Relaxed surfaces of Mg4S5Cd2Se (P3m1)

Miller indices refer to the conventional cell with roughly a = 4.1 Å, c = 19.9 Å. A slab's termination, or an adsorbate's site, needn't be the most stable one. Unless it was free, the lattice is the bulk crystal's, which may come from another functional.

A (10-10) slab (6 Cd, 12 Mg, 15 S and 3 Se atoms), relaxed in r2SCAN with the first 12 atoms held:
36
Lattice="4.1017 0 0 0 19.8629 0 0 0 22.6685" pbc="T T F"
Mg 2.051 0 10.742
S 2.051 2.455 10.742
Mg 2.051 6.36 10.742
S 2.051 8.813 10.742
Cd 2.051 12.872 10.742
Se 2.051 15.529 10.742
Mg 0 3.181 11.926
S 0 5.634 11.926
Mg 0 9.533 11.926
S 0 11.992 11.926
Cd 0 16.6 11.926
S 0 19.146 11.926
Se 0 15.728 6.714
S 0 2.477 7.224
S 0 8.957 7.235
Cd 0 13.357 7.595
Mg 0 0.211 7.715
Mg 0 6.693 7.71
Cd 2.051 16.39 8.205
Mg 2.051 3.136 8.325
Mg 2.051 9.603 8.338
S 2.051 12.115 8.303
S 2.051 5.625 8.393
S 2.051 19.019 8.426
S 0 2.466 14.275
Mg 0 6.367 14.33
S 0 8.857 14.282
Mg 0 19.845 14.334
Cd 0 12.79 14.41
Se 0 15.529 14.396
Mg 2.051 3.5 14.991
Mg 2.051 9.886 15.012
Cd 2.051 16.925 15.087
S 2.051 5.764 15.466
S 2.051 19.292 15.498
S 2.051 12.118 15.675

A (11-20) slab (10 Cd, 20 Mg, 25 S and 5 Se atoms), relaxed in r2SCAN:
60
Lattice="7.1044 0 0 0 19.8629 0 0 0 22.5835" pbc="T T F"
Se 6.885 15.553 6.706
S 2.501 12.016 6.977
S 7.038 2.448 7.222
S 2.447 5.627 7.222
S 7.034 8.813 7.202
S 2.431 19.106 7.175
Cd 1.942 16.723 7.421
Cd 0.399 13.175 7.484
Mg 0.306 6.535 7.647
Mg 2.046 9.775 7.607
Mg 0.307 0.17 7.655
Mg 2.078 3.346 7.658
Cd 5.935 16.391 9.018
Cd 3.573 12.775 9.117
Se 3.475 15.46 9.107
Mg 3.563 6.352 9.237
Mg 5.921 9.558 9.208
S 6.003 12.034 9.177
Mg 3.574 19.724 9.224
S 3.559 2.341 9.291
Mg 5.91 3.116 9.252
S 5.915 5.585 9.302
S 3.549 8.829 9.271
S 5.936 18.973 9.252
S 0.003 2.325 11.292
Mg 2.358 3.11 11.292
S 2.364 5.59 11.292
Mg 0.009 6.368 11.292
S 7.097 8.836 11.292
Mg 2.363 9.559 11.292
S 2.435 12.02 11.292
Cd 0.027 12.861 11.292
Se 7.02 15.524 11.292
Cd 2.395 16.443 11.292
S 2.391 19.008 11.292
Mg 0.009 19.703 11.292
S 3.559 2.341 13.293
Mg 5.91 3.116 13.331
S 5.915 5.585 13.282
Mg 3.563 6.352 13.346
S 3.549 8.829 13.313
S 5.936 18.973 13.331
Mg 5.921 9.558 13.375
S 6.003 12.034 13.406
Mg 3.574 19.724 13.359
Cd 3.573 12.775 13.467
Se 3.475 15.46 13.477
Cd 5.935 16.391 13.566
Mg 0.307 0.17 14.929
Mg 2.078 3.346 14.926
Mg 0.306 6.535 14.936
Mg 2.046 9.775 14.976
Cd 0.399 13.175 15.099
Cd 1.942 16.723 15.162
S 7.038 2.448 15.361
S 2.447 5.627 15.361
S 7.034 8.813 15.381
S 2.431 19.106 15.409
S 2.501 12.016 15.606
Se 6.885 15.553 15.877

A (11-21) slab (12 Cd, 24 Mg, 30 S and 6 Se atoms), relaxed in r2SCAN with the first 27 atoms held:
72
Lattice="7.1044 0 0 3.5522 19.9685 0 0 0 26.3472" pbc="T T F"
S 2.368 11.507 10.907
Cd 7.104 12.383 10.997
Se 7.104 15.026 11.27
Cd 9.473 16.091 11.38
S 9.473 18.624 11.642
Mg 7.104 19.337 11.715
S 3.552 1.81 11.967
Mg 5.92 2.532 12.042
S 5.92 4.972 12.294
Mg 3.552 5.694 12.368
S 3.552 8.134 12.62
Mg 5.92 8.851 12.694
S 5.92 11.296 12.947
Cd 3.552 12.172 13.037
Se 3.552 14.815 13.31
Cd 5.92 15.881 13.42
S 5.92 18.413 13.682
Mg 3.552 19.126 13.755
S 7.104 1.599 14.007
Mg 2.368 2.321 14.082
S 2.368 4.761 14.334
Mg 7.104 5.483 14.408
S 7.104 7.923 14.66
Mg 2.368 8.64 14.734
S 2.368 11.086 14.987
Cd 7.104 11.962 15.077
Se 7.104 14.605 15.35
Se 6.811 16.924 6.697
Cd 9.231 16.867 7.473
S 9.717 19.283 7.555
Mg 7.272 19.449 7.794
S 3.449 1.95 7.859
S 5.944 5.215 8.215
Mg 5.582 2.836 8.32
S 3.521 8.528 8.571
Mg 3.865 6.186 8.726
S 6.044 11.78 8.778
Mg 5.627 9.458 9.083
Se 3.514 15.311 9.079
Cd 6.027 16.291 9.081
Cd 3.874 12.758 9.326
Mg 3.598 19.566 9.683
S 5.886 18.777 9.784
Mg 2.397 2.612 9.899
S 7.122 2.028 10.025
Mg 7.109 5.782 10.244
S 2.378 5.103 10.3
S 7.099 8.282 10.62
Mg 2.351 9.029 10.608
Cd 9.566 15.529 15.617
S 9.486 18.118 15.695
Mg 7.117 18.857 15.796
S 3.559 1.382 16.043
Mg 5.933 2.079 16.124
S 5.94 4.562 16.374
Mg 3.566 5.203 16.423
S 3.603 7.663 16.623
Mg 5.9 8.449 16.683
S 5.752 10.913 16.999
Cd 3.376 11.97 17.205
Cd 5.537 15.601 17.167
Mg 3.877 18.955 17.393
Mg 2.064 2.199 17.754
S 5.987 17.946 17.751
Se 3.337 14.48 17.878
S 7.055 1.211 18.089
Mg 7.419 5.414 18.052
S 2.431 4.452 18.435
Mg 2.34 8.351 18.496
S 7.137 7.723 18.69
Cd 7.438 10.69 18.653
S 2.6 10.599 19.317

A (01-11) slab (6 Cd, 12 Mg, 15 S and 3 Se atoms), relaxed in r2SCAN with the first 15 atoms held:
36
Lattice="4.1017 0 0 -2.0509 20.1781 0 0 0 25.3795" pbc="T T F"
Cd 2.051 13.296 10.687
S 0 19.681 10.748
Cd 0 17.175 11.196
S 2.051 9.3 11.401
Mg 2.051 6.886 11.833
S 0 12.638 12.007
Mg 0 10.218 12.44
S 2.051 3.042 12.521
Mg 2.051 0.626 12.953
S 0 6.38 13.127
Mg 0 3.965 13.558
Se 0 16.537 13.716
S 0 0.128 14.245
Cd 0 13.922 14.183
Cd 2.051 17.8 14.693
S 0 9.134 7.97
S 2.051 12.535 8.225
Cd 0 14.068 8.519
Mg 0 6.979 8.859
Mg 2.051 9.973 8.911
S 0 2.616 9.036
S 2.051 5.91 9.581
Se 2.051 15.881 9.735
Mg 0 0.501 9.94
Mg 2.051 3.453 10.033
S 0 9.938 14.864
Mg 0 7.494 15.394
Mg 2.051 11.093 15.394
S 2.051 13.41 15.521
S 0 3.681 15.971
Mg 0 1.238 16.528
Mg 2.051 4.776 16.56
S 2.051 7.101 16.601
Se 2.051 17.178 17.25
Cd 0 18.688 17.621
S 2.051 0.952 17.729
